Relaxed point defects in Cs4TiO4 (P21/c)

Each is one defect in a periodic cell, named by the atoms that it adds and removes. Nearby atoms may have rearranged, and its site needn't be the most stable one. Unless it was free, the lattice is the bulk crystal's, which may come from another functional.

One interstitial O atom (Cs32O33Ti8), relaxed in r2SCAN with the lattice free:
73
Lattice="7.5008 0.139 10.7463 -4.2735 -7.1355 10.6851 -7.6493 -14.4447 -10.8315" pbc="T T T"
O -5.769 -13.23 -5.416
Cs -8.217 -15.215 -4.566
Cs -9.84 -18.603 -3.299
Cs -3.744 -9.389 -3.121
Cs -6.025 -13.138 -2.311
O -3.108 -14.111 -1.465
O -3.042 -6.971 -1.421
Cs -7.054 -16.824 -1.264
Cs -1.596 -11.554 -0.927
Cs -1.538 -4.391 -0.849
O -10.756 -19.995 -0.357
O -4.22 -16.549 -0.16
O -4.139 -9.418 -0.126
Ti -2.992 -15.189 0.022
Ti -2.923 -8.048 0.067
O -1.251 -8.768 0.174
Cs -4.908 -11.928 1.082
O -3.302 -14.243 1.567
O -3.258 -7.114 1.612
Cs -5.936 -15.586 2.126
Cs -0.242 -13.723 2.089
Cs -0.149 -6.584 2.173
Cs -8.4 -19.443 2.862
Cs -2.111 -10.148 3.121
O -4.621 -17.794 3.701
O 0.917 -10.715 3.654
O 1.12 -3.615 3.682
O -6.008 -18.258 3.936
O -5.248 -10.864 3.929
Cs 2.691 -8.485 4.179
Cs 2.718 -1.3 4.232
Cs -3.735 -13.46 4.451
O -1.103 -12.289 5.144
O -0.956 -5.162 5.124
Ti 0.603 -11.646 5.209
Ti 0.753 -4.53 5.235
O -6.193 -15.503 5.26
Ti -5.051 -16.897 5.426
Ti -5.062 -9.788 5.414
O 1.889 -5.968 5.39
O -3.367 -9.118 5.504
O -3.403 -16.184 5.659
Cs -0.666 -7.981 6.125
Cs -7.17 -20.136 6.307
Cs -7.056 -13.01 6.444
O 0.842 -10.583 6.697
O 0.945 -3.449 6.715
O -5.398 -17.875 6.915
O -5.397 -10.709 6.971
Cs -2.338 -11.255 7.508
Cs 3.82 -2.078 7.661
Cs -4.234 -14.833 8.472
Cs -4.217 -7.713 8.459
Cs 1.537 -5.892 8.452
O -1.14 -14.355 9.022
O -1.138 -7.212 8.969
Cs 0.495 -9.504 9.537
O -3.156 -12.698 10.442
Ti -1.436 -6.286 10.524
Ti -1.48 -13.411 10.557
O -0.265 -12.039 10.738
O -0.215 -4.921 10.684
O 6.328 -1.471 10.958
Cs -2.898 -17.04 11.452
Cs -2.796 -9.922 11.5
Cs 2.634 -4.652 11.876
O -1.372 -14.489 12.046
O -1.291 -7.388 11.993
Cs 1.623 -8.292 12.939
Cs -0.622 -12.084 13.749
Cs 5.675 -2.723 13.954
Cs 3.824 -6.182 15.229
O 1.274 -8.236 16.015
